Relaxed structures from a DFT study of acetic acid adsorbed on hydroxylated monoclinic ZrO2(-111), with 4.5 bridging OH per nm²

They can include metastable forms and reference structures, such as a clean host or a free molecule. Learned potentials proposed many of the starting structures, and made any amorphous part.

A slab (C2H16O80Zr36), relaxed in r2SCAN+rVV10 with the first 45 atoms held:
134
Lattice="11.9703 0 0 -4.9808 11.1149 0 0 0 31" pbc="T T F"
H 0.136 2.003 5.001
H 6.455 5.707 5.001
H 0.808 9.414 5
H 7.439 2.711 5.131
H 1.79 6.416 5.131
H -3.862 10.115 5.135
O -0.314 2.757 5.399
O 6.005 6.461 5.4
O 0.357 10.167 5.4
O 7.946 3.331 5.665
O 2.297 7.037 5.664
O -3.355 10.739 5.665
O 10.665 0.424 6.316
O 5.014 4.129 6.315
O -0.636 7.834 6.316
O 4.149 0.677 6.63
O 8.146 0.699 6.563
Zr 9.684 2.355 6.648
O -1.501 4.382 6.631
O 2.496 4.404 6.561
Zr 4.033 6.059 6.648
O -3.155 8.109 6.562
O 4.819 8.087 6.63
Zr -1.617 9.764 6.647
Zr 3.741 2.632 7.046
Zr -1.91 6.337 7.046
Zr 4.411 10.042 7.046
Zr 6.226 0.108 7.101
Zr 0.575 3.813 7.1
Zr 6.894 7.518 7.101
O 1.75 2.014 7.175
O 8.07 5.719 7.178
O 2.42 9.424 7.178
Zr 0.501 0.4 7.405
Zr 6.821 4.106 7.405
Zr 1.17 7.811 7.405
O 5.89 2.14 7.743
O 0.24 5.845 7.743
O 6.559 9.55 7.743
O -0.659 2.231 8.026
O 5.661 5.936 8.027
O 0.011 9.641 8.027
O 8.57 3.07 8.241
O 2.919 6.775 8.241
O -2.731 10.48 8.24
O 3.796 3.015 8.979
O -1.861 6.696 8.995
O 4.47 10.427 8.986
O 6.683 0.189 9.31
O 1.024 3.905 9.314
O 7.356 7.595 9.327
O 0.238 0.311 9.543
O 6.568 4.024 9.544
O 0.911 7.723 9.543
Zr 5.56 2.029 9.839
Zr -0.093 5.738 9.847
Zr 6.229 9.442 9.854
O 4.252 0.462 10.033
O 4.919 7.877 10.019
O -1.406 4.166 10.06
Zr -0.274 2.332 10.16
Zr 6.041 6.042 10.178
Zr 0.387 9.742 10.168
Zr 8.617 3.546 10.285
Zr 2.971 7.266 10.258
Zr -2.682 10.958 10.254
O 9.745 1.729 10.435
O 4.091 5.443 10.41
O -1.568 9.128 10.396
Zr 8.423 0.157 10.571
Zr 2.774 3.873 10.572
Zr -2.877 7.564 10.597
O 1.795 1.871 10.854
O 8.096 5.554 10.924
O 2.454 9.286 10.882
O 7.296 1.992 11.097
O 1.655 5.707 11.112
O -4.002 9.402 11.111
O 4.55 2.933 11.407
O -1.094 6.608 11.448
O 5.204 10.314 11.443
O -0.199 2.8 12.185
O 6.09 6.534 12.208
O 0.425 10.155 12.191
O 3.342 7.374 12.402
O -2.315 11.057 12.387
O 8.949 3.611 12.512
O 8.099 0.054 12.677
O 2.447 3.745 12.667
O -3.213 7.457 12.688
Zr 1.55 1.758 13.005
Zr 2.182 9.182 13.029
Zr 7.823 5.487 13.07
O 0.246 0.185 13.239
Zr 7.712 2.022 13.344
Zr 2.151 5.793 13.321
O 0.95 7.577 13.329
Zr -3.569 9.485 13.335
Zr 4.574 3.242 13.354
O 6.589 3.851 13.396
Zr -1.058 6.973 13.391
Zr 5.244 10.716 13.389
O 5.727 1.415 13.603
Zr -1.23 3.6 13.761
O 0.209 5.184 13.821
O 4.178 5.217 13.78
Zr 4.979 7.277 13.8
O -1.479 8.913 13.807
O 6.463 8.936 13.801
Zr -0.699 10.941 13.765
O 9.758 1.573 13.96
O 3.305 1.768 14.138
O -2.321 5.448 14.093
O 3.978 9.206 14.124
O 0.469 2.524 14.715
O 6.716 6.357 14.739
O 1.067 10.023 14.761
O 3.058 6.85 15.044
O -2.682 10.555 15.015
H 1.587 10.645 15.282
H 1.846 0.197 15.405
H 0.925 3.053 15.376
H 2.61 7.604 15.443
O 7.611 2.286 15.505
H 6.844 5.833 15.546
O 10.179 3.525 15.954
H 5.136 2.278 16.087
H 10.018 2.583 16.104
C 7.06 3.275 16.113
H 9.292 3.956 16.143
H 5.084 4.079 16.084
O 7.692 4.301 16.428
C 5.597 3.189 16.465
H 5.484 3.223 17.55

A slab (C2H16O80Zr36), relaxed in r2SCAN+rVV10 with the first 45 atoms held:
134
Lattice="11.9703 0 0 -4.9808 11.1149 0 0 0 31" pbc="T T F"
H 0.136 2.003 5.001
H 6.455 5.707 5.001
H 0.808 9.414 5
H 7.439 2.711 5.131
H 1.79 6.416 5.131
H -3.862 10.115 5.135
O -0.314 2.757 5.399
O 6.005 6.461 5.4
O 0.357 10.167 5.4
O 7.946 3.331 5.665
O 2.297 7.037 5.664
O -3.355 10.739 5.665
O 10.665 0.424 6.316
O 5.014 4.129 6.315
O -0.636 7.834 6.316
O 4.149 0.677 6.63
O 8.146 0.699 6.563
Zr 9.684 2.355 6.648
O -1.501 4.382 6.631
O 2.496 4.404 6.561
Zr 4.033 6.059 6.648
O -3.155 8.109 6.562
O 4.819 8.087 6.63
Zr -1.617 9.764 6.647
Zr 3.741 2.632 7.046
Zr -1.91 6.337 7.046
Zr 4.411 10.042 7.046
Zr 6.226 0.108 7.101
Zr 0.575 3.813 7.1
Zr 6.894 7.518 7.101
O 1.75 2.014 7.175
O 8.07 5.719 7.178
O 2.42 9.424 7.178
Zr 0.501 0.4 7.405
Zr 6.821 4.106 7.405
Zr 1.17 7.811 7.405
O 5.89 2.14 7.743
O 0.24 5.845 7.743
O 6.559 9.55 7.743
O -0.659 2.231 8.026
O 5.661 5.936 8.027
O 0.011 9.641 8.027
O 8.57 3.07 8.241
O 2.919 6.775 8.241
O -2.731 10.48 8.24
O 3.796 3.016 8.983
O -1.856 6.725 8.996
O 4.467 10.417 8.987
O 6.682 0.192 9.304
O 1.028 3.898 9.322
O 7.364 7.606 9.326
O 0.243 0.309 9.548
O 6.565 4.024 9.547
O 0.911 7.73 9.543
Zr 5.556 2.026 9.835
Zr -0.105 5.746 9.856
Zr 6.248 9.434 9.852
O 4.238 0.465 10.018
O -1.404 4.163 10.027
O 4.918 7.879 10.011
Zr -0.285 2.333 10.161
Zr 6.043 6.052 10.165
Zr 0.392 9.751 10.156
Zr 8.616 3.555 10.26
Zr 2.971 7.266 10.253
Zr -2.69 10.948 10.284
O 9.736 1.723 10.4
O 4.091 5.433 10.421
O -1.548 9.138 10.441
Zr 8.425 0.157 10.572
Zr 2.766 3.871 10.572
Zr -2.861 7.578 10.629
O 1.775 1.864 10.893
O 8.104 5.586 10.901
O 2.448 9.285 10.881
O 7.29 1.984 11.097
O 1.652 5.714 11.103
O -4.002 9.398 11.142
O 4.534 2.883 11.428
O 5.225 10.32 11.436
O -1.104 6.574 11.47
O -0.239 2.765 12.203
O 6.09 6.547 12.179
O 0.482 10.295 12.165
O 8.979 3.605 12.378
O 3.334 7.383 12.392
O -2.329 11.064 12.435
O 8.097 0.052 12.682
O 2.43 3.772 12.666
O -3.137 7.484 12.74
Zr 1.514 1.773 13.029
Zr 7.822 5.493 13.018
Zr 2.177 9.195 13.02
Zr 7.78 2.082 13.303
Zr 4.595 3.325 13.345
O 6.592 3.896 13.25
Zr 2.123 5.801 13.309
O 0.936 7.574 13.293
O 0.298 0.143 13.446
Zr 5.258 10.652 13.375
Zr -1.027 6.846 13.466
Zr -3.557 9.465 13.515
Zr 4.37 0.019 13.71
O 5.832 1.543 13.84
O 9.838 1.497 13.807
Zr -1.368 3.48 13.79
O 0.192 5.157 13.834
O 4.181 5.25 13.768
Zr 4.962 7.264 13.781
O 6.443 8.88 13.764
O -1.304 9.001 13.765
O 3.324 1.855 14.096
O -2.348 5.352 14.061
O 3.958 9.193 14.134
O 6.683 6.292 14.739
H -1.199 8.926 14.729
O 1.025 10.028 14.742
O 0.402 2.584 14.776
O 8.619 3.089 15.039
O 3.002 6.835 15.031
O -2.354 10.64 15.072
H 0.897 3.269 15.239
H 7.223 6.994 15.152
H 8.162 3.853 15.408
H 2.534 7.573 15.437
O -3.46 8.197 15.434
H 1.547 10.558 15.352
H 2.23 0.278 15.521
O -1.418 7.323 15.716
C -2.559 7.645 16.145
H 8.413 6.439 17.558
C -2.913 7.323 17.566
H -3.483 8.138 18.009
H -2.023 7.102 18.148

A slab (H12O78Zr36), relaxed in r2SCAN+rVV10 with the first 45 atoms held:
126
Lattice="11.9703 0 0 -4.9808 11.1149 0 0 0 27" pbc="T T F"
H 0.136 2.003 5.001
H 6.455 5.707 5.001
H 0.808 9.414 5
H 7.439 2.711 5.131
H 1.79 6.416 5.131
H -3.862 10.115 5.135
O -0.314 2.757 5.399
O 6.005 6.461 5.4
O 0.357 10.167 5.4
O 7.946 3.331 5.665
O 2.297 7.037 5.664
O -3.355 10.739 5.665
O 10.665 0.424 6.316
O 5.014 4.129 6.315
O -0.636 7.834 6.316
O 4.149 0.677 6.63
O 8.146 0.699 6.563
Zr 9.684 2.355 6.648
O -1.501 4.382 6.631
O 2.496 4.404 6.561
Zr 4.033 6.059 6.648
O -3.155 8.109 6.562
O 4.819 8.087 6.63
Zr -1.617 9.764 6.647
Zr 3.741 2.632 7.046
Zr -1.91 6.337 7.046
Zr 4.411 10.042 7.046
Zr 6.226 0.108 7.101
Zr 0.575 3.813 7.1
Zr 6.894 7.518 7.101
O 1.75 2.014 7.175
O 8.07 5.719 7.178
O 2.42 9.424 7.178
Zr 0.501 0.4 7.405
Zr 6.821 4.106 7.405
Zr 1.17 7.811 7.405
O 5.89 2.14 7.743
O 0.24 5.845 7.743
O 6.559 9.55 7.743
O -0.659 2.231 8.026
O 5.661 5.936 8.027
O 0.011 9.641 8.027
O 8.57 3.07 8.241
O 2.919 6.775 8.241
O -2.731 10.48 8.24
O 3.803 3.023 8.989
O -1.861 6.72 8.979
O 4.46 10.409 9
O 6.69 0.188 9.333
O 1.029 3.884 9.303
O 7.347 7.61 9.307
O 0.243 0.315 9.547
O 6.563 4.013 9.541
O 0.916 7.735 9.541
Zr -0.087 5.731 9.837
Zr 5.558 2.033 9.86
Zr 6.223 9.439 9.85
O 4.25 0.473 10.021
O -1.4 4.167 10.039
O 4.911 7.871 10.041
Zr 6.05 6.033 10.127
Zr -0.278 2.333 10.17
Zr 0.392 9.748 10.176
Zr 8.624 3.542 10.258
Zr 2.957 7.245 10.285
Zr -2.681 10.976 10.258
O 9.734 1.712 10.406
O 4.108 5.437 10.444
O -1.564 9.155 10.405
Zr 8.425 0.144 10.612
Zr 2.772 3.874 10.58
Zr -2.874 7.584 10.572
O 1.789 1.887 10.887
O 8.112 5.572 10.863
O 2.448 9.259 10.927
O 7.304 1.986 11.128
O 1.64 5.691 11.059
O -3.999 9.413 11.112
O -1.091 6.663 11.404
O 4.55 2.915 11.456
O 5.218 10.29 11.47
O 6.151 6.577 12.138
O -0.243 2.747 12.192
O 0.445 10.225 12.202
O 8.992 3.654 12.396
O -2.31 11.084 12.395
O 3.266 7.319 12.487
O 8.088 0.021 12.724
O 2.474 3.778 12.691
O -3.2 7.455 12.672
Zr 1.512 1.785 13.034
Zr 7.884 5.468 13.012
Zr 2.178 9.173 13.075
O 0.276 0.176 13.327
Zr 7.745 2.074 13.342
O 6.576 3.909 13.255
Zr -3.499 9.51 13.326
Zr 4.583 3.322 13.401
Zr 2.054 5.721 13.433
Zr -1.078 6.954 13.352
Zr 5.266 10.655 13.415
O 0.94 7.563 13.513
O 0.035 5.129 13.566
Zr 5.096 7.254 13.662
O 5.807 1.524 13.799
O 9.83 1.492 13.805
Zr -1.36 3.535 13.774
O -1.47 8.933 13.789
O 6.545 8.896 13.85
Zr -0.676 10.997 13.783
O 4.191 5.353 13.929
O 3.322 1.805 14.11
O 4.009 9.082 14.133
O -2.36 5.492 14.155
O 6.753 6.28 14.73
O 0.428 2.658 14.754
O 1.031 10.042 14.774
O 8.636 3.14 15.018
O -2.591 10.58 15.036
H 0.977 3.323 15.197
H 7.276 6.903 15.244
H 1.948 0.219 15.443
H 8.187 3.89 15.425
O 2.016 5.521 15.441
H 0.8 9.313 15.359
H 1.186 5.669 15.902
